Relaxed surfaces of PtCu3 (Pm-3m)

Miller indices refer to the conventional cell with roughly a = 3.7 Å. A slab's termination, or an adsorbate's site, needn't be the most stable one. Unless it was free, the lattice is the bulk crystal's, which may come from another functional.

A (111) slab with O added as an adsorbate (Cu12OPt4), relaxed in RPBE with the first 8 atoms held:
17
Lattice="5.3218 0 0 2.6609 4.6088 0 0 0 20.7379" pbc="T T F"
Pt 0 0 5.918
Cu 2.661 0.023 5.873
Cu 1.351 2.293 5.873
Cu 3.971 2.293 5.873
Cu 1.339 0.773 8.042
Cu 3.983 0.773 8.042
Cu 2.661 3.063 8.042
Pt 5.322 3.073 8.031
Cu 5.322 1.55 10.176
Cu 4.003 3.834 10.176
Cu 6.641 3.834 10.176
Pt 2.661 1.536 10.283
Pt 0 0 12.245
Cu 2.661 0.029 12.429
Cu 1.356 2.29 12.429
Cu 3.966 2.29 12.429
O 5.322 3.073 13.495

A (111) slab with O added as an adsorbate (Cu12OPt4), relaxed in RPBE with the first 8 atoms held:
17
Lattice="5.3218 0 0 2.6609 4.6088 0 0 0 20.7379" pbc="T T F"
Pt 0 0 5.918
Cu 2.661 0.023 5.873
Cu 1.351 2.293 5.873
Cu 3.971 2.293 5.873
Cu 1.339 0.773 8.042
Cu 3.983 0.773 8.042
Cu 2.661 3.063 8.042
Pt 5.322 3.073 8.031
Pt 2.661 1.509 10.195
Cu 3.978 3.811 10.179
Cu 6.665 3.811 10.179
Cu 5.322 1.537 10.274
Cu 5.322 4.448 12.244
Pt 2.661 4.499 12.362
Cu 1.276 2.098 12.478
Cu 4.046 2.098 12.478
O 2.661 2.865 13.549
